Relaxed structures: I41/amd Mg2NF(001) on P4mm BaTiO3(100)

1 cell of Mg2NF(001) on 1 of BaTiO3(100), with [010] along [010]; the film is strained by −2.8% and −4.3% in the plane and +3.3% along its normal. The learned potential PET-MAD placed the film on the substrate, for up to three pairs of terminations. DFT then relaxed up to 6 Å on each side of the interface, with the rest of the substrate held and the rest of the film rigid, and the same atoms of each slab alone.

The strained slab of I41/amd Mg2NF(001) alone (8 F, 16 Mg and 8 N atoms), relaxed in r2SCAN+rVV10:
32
Lattice="3.9762 0 0 0 4.0379 0 0 0 33.6" pbc="T T F"
F 0.002 3.981 7.191
Mg 0.002 1.962 7.3
N 1.991 1.962 7.814
Mg 1.99 3.981 8.084
Mg 1.991 1.962 9.924
N 1.991 3.981 10.305
F 0.003 1.962 10.493
Mg 0.003 3.981 10.783
Mg 1.992 3.982 12.513
F 1.991 1.963 12.889
N 0.003 3.982 12.941
Mg 0.003 1.963 13.344
Mg 0.003 3.981 15.096
N 0.003 1.962 15.5
F 1.991 3.98 15.55
Mg 1.991 1.962 15.927
Mg 0.004 1.963 17.673
F 0.003 3.982 18.049
N 1.991 1.963 18.101
Mg 1.991 3.982 18.504
Mg 1.991 1.962 20.256
F 0.003 1.961 20.71
N 1.991 3.981 20.66
Mg 0.003 3.981 21.087
Mg 1.992 3.981 22.812
F 1.989 1.962 23.081
N 0.003 3.979 23.275
Mg 0.002 1.961 23.67
Mg 0.002 3.979 25.515
N 0 1.96 25.767
Mg 1.988 1.96 26.298
F 1.985 3.979 26.415

The interface (5 Ba, 8 F, 16 Mg, 8 N, 15 O and 5 Ti atoms), relaxed in r2SCAN+rVV10:
57
Lattice="3.9762 0 0 0 4.0379 0 0 0 53.76" pbc="T T F"
O 0.096 1.929 7.251
O 2.035 3.887 7.273
Ti 1.912 2.096 7.383
Ba 3.957 0.009 9.184
O 2.011 1.966 9.263
O 0.048 1.962 11.251
Ti 1.919 2.101 11.268
O 2.007 3.935 11.253
Ba 0 0.013 13.237
O 1.988 1.974 13.237
O 0 1.974 15.225
Ti 1.988 2.087 15.225
O 1.988 3.953 15.225
Ba 0 0.013 17.213
O 1.988 1.974 17.213
O 0 1.974 19.201
Ti 1.988 2.087 19.201
O 1.988 3.953 19.201
Ba 3.974 0.011 21.167
O 1.991 1.974 21.18
O 0.01 1.982 23.179
Ti 1.972 2.079 23.195
O 1.991 3.964 23.185
Ba 3.972 0.005 25.087
O 1.992 1.979 25.128
Mg 1.99 1.995 27.179
F 1.99 4.012 27.31
N 0.002 1.992 27.896
Mg 0.003 4.011 28.325
Mg 0.003 1.992 30.044
N 0.003 4.011 30.455
F 1.991 1.993 30.663
Mg 1.992 4.011 30.935
Mg 0.004 4.012 32.665
F 0.004 1.993 33.041
N 1.991 4.012 33.093
Mg 1.992 1.993 33.495
Mg 1.991 4.011 35.248
N 1.991 1.993 35.651
F 0.003 4.01 35.701
Mg 0.003 1.992 36.078
Mg 1.992 1.993 37.825
F 1.992 4.012 38.201
N 0.003 1.993 38.253
Mg 0.003 4.012 38.656
Mg 0.003 1.992 40.408
N 0.003 4.011 40.812
F 1.991 1.991 40.862
Mg 1.991 4.011 41.239
Mg 0.004 4.011 42.964
F 0.002 1.993 43.233
N 1.991 4.009 43.426
Mg 1.991 1.991 43.822
Mg 1.99 4.009 45.667
N 1.988 1.99 45.919
Mg 0 1.99 46.45
F 3.973 4.009 46.567
